Relaxed surfaces of Fe3CuPd2Sb3 (Cmme)

Miller indices refer to the conventional cell with roughly a = 5.5 Å, b = 16.7 Å, c = 6.6 Å. A slab's termination, or an adsorbate's site, needn't be the most stable one. Unless it was free, the lattice is the bulk crystal's, which may come from another functional.

A (001) slab with H added as an adsorbate (4 Cu, 12 Fe, 1 H, 8 Pd and 12 Sb atoms, net moment 31.6 μB), relaxed in RPBE with the first 24 atoms held:
37
Lattice="5.6058 0 0 -2.8029 8.4615 0 0 0 24.9726" pbc="T T F"
Sb 2.803 4.231 5.831
Sb 0 1.451 5.97
Sb 0 7.011 5.97
Pd 2.803 1.404 6.056
Pd 2.803 7.058 6.056
Cu 0 4.231 6.316
Fe 1.401 0 7.905
Fe 4.204 0 7.905
Fe 1.488 2.898 7.939
Fe 4.118 2.898 7.939
Fe -1.488 5.563 7.939
Fe 1.488 5.563 7.939
Pd 0 1.449 9.753
Cu 2.803 4.231 9.778
Pd 0 7.013 9.753
Sb 2.803 1.378 9.916
Sb 2.803 7.084 9.916
Sb 0 4.231 9.964
Sb 2.803 4.231 12.509
Sb 0 1.378 12.556
Sb 0 7.084 12.556
Pd 2.803 1.449 12.72
Cu 0 4.231 12.694
Pd 2.803 7.013 12.72
Fe 1.336 2.91 14.52
Fe 4.273 2.913 14.52
Fe -1.294 5.585 14.539
Fe 1.292 5.584 14.539
Fe -1.347 8.433 14.571
Fe 1.346 8.431 14.572
Cu 2.802 4.259 16.141
Pd 0.001 1.409 16.343
Sb 2.804 1.438 16.536
Sb 2.803 7.029 16.523
Pd -0.001 7.052 16.573
Sb 0 4.249 16.652
H -0.014 7.06 18.181

A (001) slab with H added as an adsorbate (4 Cu, 12 Fe, 1 H, 8 Pd and 12 Sb atoms, net moment 31.7 μB), relaxed in RPBE with the first 24 atoms held:
37
Lattice="5.6058 0 0 -2.8029 8.4615 0 0 0 24.9726" pbc="T T F"
Sb 2.803 4.231 5.831
Sb 0 1.451 5.97
Sb 0 7.011 5.97
Pd 2.803 1.404 6.056
Pd 2.803 7.058 6.056
Cu 0 4.231 6.316
Fe 1.401 0 7.905
Fe 4.204 0 7.905
Fe 1.488 2.898 7.939
Fe 4.118 2.898 7.939
Fe -1.488 5.563 7.939
Fe 1.488 5.563 7.939
Pd 0 1.449 9.753
Cu 2.803 4.231 9.778
Pd 0 7.013 9.753
Sb 2.803 1.378 9.916
Sb 2.803 7.084 9.916
Sb 0 4.231 9.964
Sb 2.803 4.231 12.509
Sb 0 1.378 12.556
Sb 0 7.084 12.556
Pd 2.803 1.449 12.72
Cu 0 4.231 12.694
Pd 2.803 7.013 12.72
Fe 1.383 2.933 14.543
Fe 4.226 2.933 14.543
Fe -1.383 5.528 14.543
Fe 1.38 5.528 14.543
Fe 1.401 0 14.554
Fe 4.204 0 14.557
Pd 0.002 1.442 16.361
Cu 2.803 4.23 16.428
Pd -0.002 7.02 16.361
Sb 2.804 1.449 16.508
Sb 2.801 7.012 16.508
Sb 0 4.231 16.655
H 2.803 4.235 17.972

A (001) slab with CO added as an adsorbate (1 C, 4 Cu, 12 Fe, 1 O, 8 Pd and 12 Sb atoms, net moment 31.4 μB), relaxed in RPBE with the first 24 atoms held:
38
Lattice="5.6058 0 0 -2.8029 8.4615 0 0 0 24.9726" pbc="T T F"
Sb 2.803 4.231 5.831
Sb 0 1.451 5.97
Sb 0 7.011 5.97
Pd 2.803 1.404 6.056
Pd 2.803 7.058 6.056
Cu 0 4.231 6.316
Fe 1.401 0 7.905
Fe 4.204 0 7.905
Fe 1.488 2.898 7.939
Fe 4.118 2.898 7.939
Fe -1.488 5.563 7.939
Fe 1.488 5.563 7.939
Pd 0 1.449 9.753
Cu 2.803 4.231 9.778
Pd 0 7.013 9.753
Sb 2.803 1.378 9.916
Sb 2.803 7.084 9.916
Sb 0 4.231 9.964
Sb 2.803 4.231 12.509
Sb 0 1.378 12.556
Sb 0 7.084 12.556
Pd 2.803 1.449 12.72
Cu 0 4.231 12.694
Pd 2.803 7.013 12.72
Fe -1.329 5.541 14.494
Fe 1.326 5.539 14.493
Fe 1.303 0.069 14.588
Fe 4.305 0.071 14.589
Fe 1.259 2.833 14.563
Fe 4.346 2.834 14.562
Cu 2.802 4.18 16.11
Pd 0 7.084 16.314
Sb 2.802 1.441 16.439
Sb 2.802 6.952 16.463
Sb -0.001 4.276 16.603
Pd 0 1.378 16.856
C -0.001 1.336 18.819
O -0.005 1.297 19.971

A (001) slab with CO added as an adsorbate (1 C, 4 Cu, 12 Fe, 1 O, 8 Pd and 12 Sb atoms, net moment 31.9 μB), relaxed in RPBE with the first 24 atoms held:
38
Lattice="5.6058 0 0 -2.8029 8.4615 0 0 0 24.9726" pbc="T T F"
Sb 2.803 4.231 5.831
Sb 0 1.451 5.97
Sb 0 7.011 5.97
Pd 2.803 1.404 6.056
Pd 2.803 7.058 6.056
Cu 0 4.231 6.316
Fe 1.401 0 7.905
Fe 4.204 0 7.905
Fe 1.488 2.898 7.939
Fe 4.118 2.898 7.939
Fe -1.488 5.563 7.939
Fe 1.488 5.563 7.939
Pd 0 1.449 9.753
Cu 2.803 4.231 9.778
Pd 0 7.013 9.753
Sb 2.803 1.378 9.916
Sb 2.803 7.084 9.916
Sb 0 4.231 9.964
Sb 2.803 4.231 12.509
Sb 0 1.378 12.556
Sb 0 7.084 12.556
Pd 2.803 1.449 12.72
Cu 0 4.231 12.694
Pd 2.803 7.013 12.72
Fe 1.401 0 14.538
Fe 4.204 0 14.539
Fe 1.443 2.933 14.561
Fe 4.166 2.935 14.56
Fe -1.443 5.528 14.561
Fe 1.44 5.526 14.56
Pd 0.001 1.461 16.349
Pd -0.001 7.001 16.349
Sb 2.804 1.356 16.5
Cu 2.803 4.231 16.529
Sb 2.801 7.105 16.5
Sb 0 4.231 16.553
C 2.803 4.231 18.426
O 2.803 4.231 19.576

A (001) slab (4 Cu, 12 Fe, 8 Pd and 12 Sb atoms, net moment 31.9 μB), relaxed in RPBE with the first 24 atoms held:
36
Lattice="5.6058 0 0 -2.8029 8.4615 0 0 0 24.9726" pbc="T T F"
Sb 2.803 4.231 5.831
Sb 0 1.451 5.97
Sb 0 7.011 5.97
Pd 2.803 1.404 6.056
Pd 2.803 7.058 6.056
Cu 0 4.231 6.316
Fe 1.401 0 7.905
Fe 4.204 0 7.905
Fe 1.488 2.898 7.939
Fe 4.118 2.898 7.939
Fe -1.488 5.563 7.939
Fe 1.488 5.563 7.939
Pd 0 1.449 9.753
Cu 2.803 4.231 9.778
Pd 0 7.013 9.753
Sb 2.803 1.378 9.916
Sb 2.803 7.084 9.916
Sb 0 4.231 9.964
Sb 2.803 4.231 12.509
Sb 0 1.378 12.556
Sb 0 7.084 12.556
Pd 2.803 1.449 12.72
Cu 0 4.231 12.694
Pd 2.803 7.013 12.72
Fe 1.32 2.896 14.532
Fe 4.288 2.899 14.532
Fe -1.322 5.564 14.532
Fe 1.319 5.56 14.532
Fe 1.401 0 14.568
Fe 4.206 0 14.57
Cu 2.803 4.23 16.166
Pd 0.002 1.407 16.414
Pd -0.001 7.056 16.412
Sb 2.804 1.453 16.507
Sb 2.802 7.008 16.507
Sb 0 4.231 16.639
